Relaxed point defects in Bi2Se3 (C2/m)

Each is one defect in a periodic cell, named by the atoms that it adds and removes. Nearby atoms may have rearranged, and its site needn't be the most stable one. Unless it was free, the lattice is the bulk crystal's, which may come from another functional.

One interstitial C atom (Bi20CSe30, charge +4), loosely relaxed in r2SCAN+rVV10:
51
Lattice="-0.5838 0 9.5391 7.4616 -10.1101 -0.0381 7.4616 10.1101 -0.0381" pbc="T T T"
C 8.564 -4.045 0.661
Se 9.482 -5.719 1.258
Se 6.696 -4.044 1.265
Se 9.483 -2.375 1.256
Se 2.579 -0.021 1.294
Se 10.04 2.046 1.255
Se 6.354 4.051 1.31
Se 9.876 6.07 1.279
Se 6.356 8.086 1.311
Se 6.385 -8.175 1.432
Se 6.385 0.086 1.434
Bi 7.749 2.109 2.726
Bi 7.527 6.067 2.717
Bi 3.756 -2.097 2.829
Bi 0.289 -0.084 2.767
Bi 11.571 0.253 2.837
Bi 11.215 4.124 2.789
Bi 4.104 1.776 2.876
Bi 11.267 -4.047 3.021
Bi 7.464 -6.256 3.079
Bi 7.468 -1.831 3.08
Se 9.335 -0.043 4.46
Se 1.872 2.069 4.501
Se 1.849 -2.02 4.72
Se 12.502 -2.027 4.694
Se 5.042 4.045 4.735
Se 9.311 4.045 4.685
Se 5.104 -4.041 4.773
Se 9.178 -4.046 4.755
Se 5.024 -0.03 4.834
Se 12.489 2.05 4.798
Bi 3.088 -4.044 6.609
Bi 10.568 -2.011 6.591
Bi 14.189 -0.056 6.644
Bi 3.105 4.03 6.629
Bi 6.801 6.067 6.648
Bi 2.977 0.003 6.712
Bi 10.441 2.021 6.677
Bi 6.727 2.077 6.678
Bi 6.713 -6.201 6.794
Bi 6.715 -1.89 6.793
Se 7.967 -8.185 8.126
Se 11.874 -0.006 8.082
Se 7.964 0.096 8.125
Se 4.415 2.022 8.117
Se 7.98 4.047 8.101
Se 4.464 6.062 8.065
Se 7.981 8.081 8.111
Se 4.384 -6.107 8.16
Se 8.127 -4.048 8.23
Se 4.383 -1.978 8.154

One interstitial C atom (Bi20CSe30), loosely relaxed in r2SCAN+rVV10:
51
Lattice="-0.5838 0 9.5391 7.4616 -10.1101 -0.0381 7.4616 10.1101 -0.0381" pbc="T T T"
Se 10.702 -1.641 0.584
Bi 8.015 -2.326 1.234
Se 10.063 2.036 1.336
Se 6.395 -0.07 1.35
Se 2.685 0.067 1.406
Se 6.524 -8.176 1.49
Se 9.812 -5.794 1.528
Se 6.448 3.85 1.544
Se 9.864 6.088 1.491
Se 6.586 8.071 1.497
Se 6 -4.342 1.576
Bi 11.264 -3.5 2.572
Bi 11.668 0.17 2.629
Bi 7.766 1.75 2.81
Bi 4.019 -1.967 2.905
Bi 0.443 -0.051 2.88
Bi 7.516 -6.074 3.007
Bi 3.906 2.333 2.968
Bi 11.223 4.134 2.958
Bi 7.591 5.962 2.964
C 9.258 -2.536 3.337
Se 9.375 -0.708 4.05
Se 8.746 -3.68 4.831
Se 1.928 -2.036 4.751
Se 5.009 0.079 4.816
Se 1.852 2.105 4.788
Se 9.171 3.979 4.819
Se 12.528 -2.087 4.948
Se 12.348 2.003 4.862
Se 4.901 4.188 4.897
Se 4.919 -4.089 4.964
Bi 6.696 -2.058 6.423
Bi 14.248 0.027 6.501
Bi 6.644 2.172 6.618
Bi 6.651 -6.142 6.718
Bi 3.003 -0.035 6.697
Bi 6.739 6.09 6.735
Bi 2.959 -3.982 6.815
Bi 10.446 2.121 6.848
Bi 2.991 3.989 6.806
Bi 10.58 -2.045 6.931
Se 8.019 0.02 7.736
Se 7.794 -4.028 8.098
Se 4.421 -1.989 8.137
Se 12.051 0.074 8.077
Se 7.902 8.151 8.117
Se 7.915 -8.093 8.152
Se 4.375 2.024 8.191
Se 7.912 3.991 8.214
Se 4.383 -6.053 8.265
Se 4.483 5.98 8.27

One interstitial C atom (Bi20CSe30, charge +1, atomic moments summing to 0.7 μB), loosely relaxed in r2SCAN+rVV10:
51
Lattice="-0.5838 0 9.5391 7.4616 -10.1101 -0.0381 7.4616 10.1101 -0.0381" pbc="T T T"
C 7.784 -2.024 0.796
Se 9.754 -2.022 1
Se 6.453 -8.013 1.241
Se 6.45 3.98 1.235
Se 9.815 6.002 1.219
Se 9.991 -6.07 1.264
Se 2.353 0.066 1.253
Se 9.993 2.027 1.27
Se 6.286 8.089 1.28
Se 6.843 -3.554 1.589
Se 6.845 -0.486 1.591
Bi 3.64 -2.021 2.564
Bi 11.197 -3.959 2.749
Bi 11.202 -0.089 2.744
Bi 0.056 0.009 2.74
Bi 11.352 4.007 2.734
Bi 7.517 6.06 2.702
Bi 7.749 -6.188 2.777
Bi 3.89 2.064 2.763
Bi 7.743 2.15 2.771
Bi 7.127 -2.022 4.063
Se 1.834 2.039 4.549
Se 9.291 4.029 4.513
Se 1.815 -2.02 4.56
Se 12.454 1.972 4.605
Se 4.985 4.091 4.646
Se 9.255 -4.019 4.663
Se 9.259 -0.027 4.66
Se 5.033 -4.022 4.757
Se 12.393 -2.028 4.753
Se 5.038 -0.017 4.755
Bi 14.181 -0.046 6.434
Bi 6.714 -6.133 6.523
Bi 6.728 2.091 6.521
Bi 6.71 6.11 6.475
Bi 2.996 -4.029 6.642
Bi 3.002 -0.026 6.636
Bi 10.523 2.022 6.591
Bi 3.058 4.042 6.63
Bi 10.478 -2.024 6.694
Se 7.949 -8.186 7.914
Se 7.952 4.148 7.913
Se 7.923 8.083 7.934
Bi 6.82 -2.023 7.968
Se 11.924 0.024 8.012
Se 4.459 1.987 8.045
Se 4.45 -6.036 8.059
Se 8.157 -4.513 8.138
Se 8.164 0.465 8.139
Se 4.458 6.042 8.055
Se 4.01 -2.023 8.354

One interstitial C atom (Bi20CSe30, charge +3, atomic moments summing to 0.6 μB), loosely relaxed in r2SCAN+rVV10:
51
Lattice="-0.5838 0 9.5391 7.4616 -10.1101 -0.0381 7.4616 10.1101 -0.0381" pbc="T T T"
C 8.627 -4.048 0.66
Se 9.605 -5.743 1.281
Se 6.763 -4.049 1.304
Se 9.6 -2.357 1.28
Se 2.522 -0.014 1.305
Se 9.985 2.032 1.268
Se 6.371 4.06 1.301
Se 9.906 6.073 1.308
Se 6.366 8.079 1.306
Se 6.394 -8.137 1.41
Se 6.394 0.045 1.408
Bi 7.682 2.091 2.726
Bi 7.556 6.067 2.721
Bi 3.78 -2.049 2.843
Bi 0.226 -0.069 2.77
Bi 11.465 0.167 2.795
Bi 3.981 1.877 2.822
Bi 11.237 4.081 2.798
Bi 11.306 -4.05 3.008
Bi 7.524 -1.843 3.05
Bi 7.528 -6.249 3.052
Se 9.332 -0.023 4.51
Se 1.868 2.044 4.564
Se 1.848 -2 4.713
Se 12.498 -2.006 4.736
Se 9.307 4.025 4.67
Se 5.07 -4.045 4.751
Se 9.226 -4.048 4.762
Se 5.058 -0.023 4.843
Se 12.519 2.047 4.8
Se 5.037 4.023 4.777
Bi 3.034 -4.044 6.605
Bi 10.537 -2.005 6.62
Bi 14.201 -0.043 6.639
Bi 6.746 6.064 6.645
Bi 6.666 -6.193 6.733
Bi 6.657 -1.888 6.718
Bi 3.024 0.002 6.713
Bi 10.486 2.024 6.673
Bi 6.739 2.063 6.673
Bi 3.079 4.028 6.66
Se 7.949 -8.141 8.108
Se 11.894 0.002 8.098
Se 7.948 0.054 8.102
Se 4.437 2.017 8.137
Se 7.98 4.061 8.083
Se 4.436 6.068 8.1
Se 7.979 8.063 8.089
Se 4.37 -6.066 8.162
Se 8.069 -4.043 8.217
Se 4.368 -2.023 8.16

One interstitial Co atom (Bi20CoSe30, charge +3, atomic moments summing to 2 μB), relaxed in r2SCAN+rVV10:
51
Lattice="-0.5838 0 9.5391 7.4616 -10.1101 -0.0381 7.4616 10.1101 -0.0381" pbc="T T T"
Se 9.967 -6.013 1.258
Se 2.444 0 1.321
Se 9.969 1.973 1.254
Se 6.395 4.051 1.349
Se 9.91 6.067 1.279
Se 6.356 8.089 1.343
Se 6.396 -8.089 1.352
Se 6.506 -3.765 1.392
Se 6.507 -0.275 1.385
Se 9.932 -2.021 1.485
Bi 7.685 -6.107 2.707
Bi 7.687 2.07 2.702
Bi 11.25 4.021 2.721
Bi 3.81 -2.021 2.793
Bi 0.154 -0.024 2.801
Bi 3.791 2.049 2.753
Bi 7.62 6.091 2.758
Bi 11.361 -4.059 2.878
Bi 11.364 0.015 2.867
Bi 7.782 -2.017 3.176
Se 1.796 2.117 4.605
Se 9.254 3.951 4.571
Se 9.34 -4.113 4.715
Se 1.82 -2.024 4.665
Se 4.973 0.063 4.749
Se 9.346 0.072 4.712
Se 4.97 -4.105 4.757
Se 12.481 -2.021 4.8
Se 12.52 2.119 4.879
Se 5.053 3.948 4.915
Bi 6.511 -2.025 6.324
Bi 2.944 -4.078 6.592
Bi 2.943 0.035 6.58
Bi 6.613 -6.131 6.733
Bi 10.472 -2.026 6.671
Bi 14.145 -0.035 6.681
Bi 10.515 2.048 6.725
Bi 6.615 2.078 6.735
Bi 6.684 6.096 6.712
Bi 3.052 4.021 6.762
Se 4.36 -2.019 8.007
Se 7.919 -8.102 8.105
Se 7.799 -3.768 8.085
Se 7.812 -0.284 8.084
Se 7.915 4.051 8.105
Se 7.956 8.083 8.132
Se 4.351 -6.011 8.212
Se 11.845 -0.01 8.151
Se 4.346 1.967 8.204
Se 4.389 6.072 8.19
Co 6.845 -2.022 9.49

One interstitial Co atom (Bi20CoSe30, charge +1, atomic moments summing to 1.9 μB), loosely relaxed in r2SCAN+rVV10:
51
Lattice="-0.5838 0 9.5391 7.4616 -10.1101 -0.0381 7.4616 10.1101 -0.0381" pbc="T T T"
Co 7.783 -2.02 0.22
Se 9.915 -5.995 1.308
Se 2.452 0.009 1.329
Se 9.915 1.958 1.312
Se 9.914 6.058 1.285
Se 6.397 8.09 1.349
Se 6.386 -8.062 1.368
Se 6.428 -3.898 1.358
Se 10.053 -2.02 1.361
Se 6.429 -0.142 1.359
Se 6.385 4.02 1.365
Bi 11.259 4.023 2.738
Bi 7.621 -6.054 2.769
Bi 3.854 -2.024 2.801
Bi 0.157 -0.002 2.804
Bi 7.618 2.012 2.77
Bi 3.795 2.05 2.774
Bi 7.618 6.067 2.762
Bi 11.355 -4.065 2.86
Bi 11.356 0.027 2.857
Bi 7.696 -2.023 2.952
Se 1.829 -2.022 4.642
Se 1.818 2.078 4.639
Se 9.28 3.99 4.6
Se 4.977 -4.085 4.737
Se 9.352 -4.068 4.703
Se 4.975 0.04 4.736
Se 9.354 0.023 4.701
Se 12.51 -2.021 4.814
Se 12.525 2.091 4.834
Se 5.062 3.975 4.871
Bi 6.635 -2.025 6.407
Bi 2.977 -4.038 6.585
Bi 2.974 -0.01 6.583
Bi 14.154 -0.004 6.641
Bi 10.49 -2.026 6.679
Bi 10.518 2.05 6.668
Bi 3.057 4.013 6.707
Bi 6.688 6.072 6.676
Bi 6.683 -6.053 6.754
Bi 6.683 2.01 6.755
Se 4.412 -2.023 7.998
Se 7.936 -8.065 8.096
Se 7.924 -3.817 8.059
Se 7.924 -0.233 8.058
Se 11.877 0.017 8.136
Se 7.936 4.022 8.093
Se 7.957 8.086 8.082
Se 4.372 -5.999 8.177
Se 4.372 1.951 8.175
Se 4.417 6.044 8.178

One interstitial Co atom (Bi20CoSe30, charge -1), loosely relaxed in r2SCAN+rVV10:
51
Lattice="-0.5838 0 9.5391 7.4616 -10.1101 -0.0381 7.4616 10.1101 -0.0381" pbc="T T T"
Se 9.985 6.068 1.247
Se 9.881 -6.194 1.283
Se 9.882 -1.891 1.28
Se 2.442 -0.04 1.327
Se 9.903 2.067 1.29
Se 6.395 -8.089 1.432
Se 6.497 -4.043 1.399
Se 6.396 0.005 1.435
Se 6.375 4.051 1.422
Se 6.378 8.086 1.419
Bi 11.48 -4.042 2.353
Bi 3.831 -2.11 2.72
Bi 11.343 0.073 2.724
Bi 11.295 4.138 2.681
Bi 3.884 1.952 2.763
Bi 7.63 2.042 2.815
Bi 7.672 -6.058 2.855
Bi 7.674 -2.031 2.852
Bi 0.166 -0.019 2.852
Bi 7.423 6.067 3.105
Se 9.592 -4.044 4.5
Se 9.335 0.033 4.623
Se 9.343 4.054 4.615
Se 1.881 -2.03 4.654
Se 1.875 1.991 4.663
Co 5.336 6.066 4.657
Se 5.034 -4.044 4.779
Se 12.591 -1.811 4.842
Se 5.05 0.012 4.807
Se 12.51 2.01 4.768
Se 5.131 3.832 4.881
Bi 6.736 -6.068 6.635
Bi 3.039 -4.045 6.617
Bi 6.737 -2.018 6.635
Bi 10.464 -1.981 6.601
Bi 3.046 -0.015 6.626
Bi 10.507 2.034 6.587
Bi 3.002 3.999 6.638
Bi 14.191 0.06 6.696
Bi 6.727 1.961 6.74
Bi 6.706 6.066 6.883
Se 7.963 -4.044 8.012
Se 7.99 -7.967 8.148
Se 4.433 -6.056 8.099
Se 4.436 -2.034 8.098
Se 7.992 -0.122 8.149
Se 11.851 0.029 8.13
Se 7.991 3.956 8.12
Se 7.993 8.175 8.117
Se 4.386 1.991 8.17
Se 4.263 6.066 8.186

One interstitial Co atom (Bi20CoSe30, charge -3, atomic moments summing to 3.4 μB), loosely relaxed in r2SCAN+rVV10:
51
Lattice="-0.5838 0 9.5391 7.4616 -10.1101 -0.0381 7.4616 10.1101 -0.0381" pbc="T T T"
Co 7.389 -1.963 0.078
Se 9.821 6.091 0.74
Se 2.337 -0.07 0.786
Se 9.805 2.111 0.823
Se 9.7 -6.135 0.87
Se 9.707 -2 0.977
Se 6.521 -3.853 1.57
Se 6.465 -0.149 1.629
Se 6.245 -8.097 1.848
Bi 11.567 -4.115 1.885
Bi 11.551 0.075 1.894
Bi 3.952 1.986 1.908
Se 6.216 4.04 1.889
Bi 11.398 4.063 1.945
Se 6.221 8.067 1.86
Bi 3.946 -2.025 1.965
Bi 7.951 -6.011 3.134
Bi 7.829 6.065 3.25
Bi 8.051 -2.033 3.316
Bi 0.368 0.017 3.291
Bi 7.897 1.963 3.256
Se 2.21 -2.024 4.201
Se 2.156 2.054 4.183
Se 9.633 4.001 4.167
Se 9.716 -4.122 4.275
Se 9.719 0.067 4.278
Se 4.652 -4.111 5.171
Se 4.632 0.075 5.187
Se 12.123 -2.023 5.26
Se 12.171 2.05 5.283
Se 4.708 4.003 5.297
Bi 6.341 -2.03 6.165
Bi 13.961 0.012 6.161
Bi 6.456 1.958 6.227
Bi 6.498 6.068 6.199
Bi 6.41 -6.009 6.32
Bi 10.366 -2.012 7.525
Bi 2.935 4.06 7.514
Se 8.095 -8.1 7.609
Bi 2.787 -4.114 7.553
Bi 2.807 0.081 7.553
Bi 10.392 1.996 7.56
Se 8.135 4.043 7.565
Se 8.141 8.069 7.568
Se 7.842 -3.891 7.84
Se 7.863 -0.134 7.839
Se 4.648 -2.007 8.44
Se 4.653 -6.131 8.588
Se 4.543 2.107 8.649
Se 12.012 -0.071 8.682
Se 4.515 6.089 8.706

One interstitial Co atom (Bi20CoSe30, charge -2, atomic moments summing to 1 μB), loosely relaxed in r2SCAN+rVV10:
51
Lattice="-0.5838 0 9.5391 7.4616 -10.1101 -0.0381 7.4616 10.1101 -0.0381" pbc="T T T"
Se 10.039 6.068 1.191
Se 9.876 -6.225 1.339
Se 9.88 -1.863 1.337
Se 9.922 2.045 1.345
Se 6.45 3.975 1.331
Se 6.446 8.172 1.33
Se 6.573 -4.04 1.442
Se 2.465 -0.019 1.384
Se 6.455 -8.032 1.53
Se 6.454 -0.05 1.536
Bi 11.717 -4.05 1.712
Bi 3.834 -2.126 2.708
Bi 11.293 4.151 2.669
Bi 11.352 0.04 2.826
Bi 7.709 -6.018 2.948
Bi 0.2 0.001 2.911
Bi 3.893 1.98 2.865
Bi 7.662 2.028 2.875
Bi 7.717 -2.066 2.95
Bi 7.289 6.073 3.031
Co 4.916 6.067 4.282
Se 9.88 -4.044 4.549
Se 1.872 -2.072 4.648
Se 9.334 4.096 4.609
Se 9.317 0.058 4.682
Se 1.859 1.969 4.722
Se 5.046 -4.043 4.819
Se 12.474 2.049 4.846
Se 12.524 -1.805 4.881
Se 5.011 -0.028 4.879
Se 5.066 3.829 4.922
Bi 6.796 6.062 6.54
Bi 6.684 -6.091 6.65
Bi 3.008 -4.041 6.65
Bi 6.68 -1.999 6.653
Bi 10.42 -2.045 6.665
Bi 2.981 -0.029 6.701
Bi 14.115 0.067 6.707
Bi 6.657 1.949 6.747
Bi 10.446 2.054 6.671
Bi 2.964 4.06 6.707
Se 8.009 -4.044 7.972
Se 8.013 3.965 8.041
Se 8.007 8.155 8.043
Se 4.407 -6.04 8.147
Se 4.404 -2.046 8.148
Se 4.48 6.065 8.061
Se 7.945 -8.012 8.155
Se 7.946 -0.081 8.157
Se 11.818 0.041 8.186
Se 4.357 1.978 8.223

One interstitial Co atom (Bi20CoSe30, atomic moments summing to 2.7 μB), loosely relaxed in r2SCAN+rVV10:
51
Lattice="-0.5838 0 9.5391 7.4616 -10.1101 -0.0381 7.4616 10.1101 -0.0381" pbc="T T T"
Co 7.818 -2.021 0.24
Se 10.179 -2.019 1.182
Se 9.933 -5.995 1.293
Se 9.934 1.958 1.292
Se 9.936 6.04 1.309
Se 6.414 -8.043 1.373
Se 6.447 -3.852 1.417
Se 6.449 -0.188 1.418
Se 2.475 0.029 1.351
Se 6.417 4.001 1.376
Se 6.451 8.088 1.386
Bi 11.374 -3.993 2.737
Bi 11.372 -0.044 2.734
Bi 7.643 -6.028 2.773
Bi 3.884 -2.021 2.821
Bi 0.188 0.012 2.83
Bi 7.645 1.984 2.777
Bi 3.815 2.079 2.799
Bi 11.277 3.994 2.761
Bi 7.653 6.052 2.794
Bi 7.695 -2.023 3.14
Se 9.406 -4.042 4.64
Se 9.407 -0.003 4.64
Se 1.809 2.09 4.632
Se 9.271 3.976 4.594
Se 1.822 -2.022 4.652
Se 4.928 -4.073 4.795
Se 12.511 -2.022 4.819
Se 4.928 0.029 4.796
Se 12.53 2.101 4.835
Se 5.068 3.967 4.871
Bi 6.573 -2.024 6.309
Bi 14.123 0.009 6.608
Bi 10.507 2.062 6.645
Bi 6.659 6.06 6.649
Bi 6.661 -6.042 6.745
Bi 2.94 -3.997 6.676
Bi 10.456 -2.027 6.674
Bi 2.939 -0.053 6.676
Bi 6.662 2.001 6.745
Bi 3.047 3.996 6.682
Se 7.912 -3.799 8.015
Se 7.911 -0.247 8.012
Se 7.922 -8.055 8.085
Se 4.288 -2.025 8.111
Se 11.86 0.03 8.115
Se 7.925 4.011 8.086
Se 7.887 8.088 8.052
Se 4.351 -6 8.182
Se 4.353 1.951 8.183
Se 4.396 6.03 8.156

One interstitial Co atom (Bi20CoSe30, charge +2, atomic moments summing to 1.1 μB), loosely relaxed in r2SCAN+rVV10:
51
Lattice="-0.5838 0 9.5391 7.4616 -10.1101 -0.0381 7.4616 10.1101 -0.0381" pbc="T T T"
Co 7.72 -2.02 0.103
Se 9.948 -5.99 1.288
Se 6.529 -3.788 1.331
Se 6.532 -0.249 1.329
Se 2.447 0.013 1.31
Se 9.949 1.949 1.283
Se 9.913 6.055 1.268
Se 6.379 8.09 1.325
Se 6.399 -8.065 1.361
Se 9.973 -2.02 1.447
Se 6.396 4.023 1.357
Bi 7.665 -6.066 2.742
Bi 7.668 2.025 2.738
Bi 11.256 4.019 2.718
Bi 7.616 6.078 2.747
Bi 3.839 -2.021 2.779
Bi 0.154 -0.014 2.792
Bi 3.796 2.05 2.755
Bi 11.359 -4.062 2.882
Bi 11.361 0.023 2.875
Bi 7.729 -2.02 3.067
Se 1.828 -2.025 4.633
Se 1.807 2.115 4.603
Se 9.267 3.952 4.566
Se 4.981 -4.096 4.722
Se 9.356 -4.092 4.728
Se 9.36 0.05 4.726
Se 4.986 0.05 4.719
Se 12.517 -2.02 4.809
Se 12.543 2.131 4.869
Se 5.08 3.936 4.906
Bi 6.577 -2.025 6.382
Bi 2.959 -4.037 6.562
Bi 2.963 -0.014 6.555
Bi 14.156 -0.011 6.649
Bi 10.501 -2.025 6.681
Bi 10.528 2.057 6.695
Bi 3.066 4.007 6.733
Bi 6.692 6.079 6.686
Bi 6.645 -6.076 6.782
Bi 6.644 2.033 6.781
Se 4.361 -2.024 7.98
Se 7.93 -8.075 8.104
Se 7.896 -3.748 8.096
Se 7.897 -0.3 8.092
Se 11.88 0.011 8.147
Se 7.927 4.03 8.104
Se 7.969 8.087 8.093
Se 4.347 -5.98 8.199
Se 4.344 1.932 8.195
Se 4.418 6.051 8.189
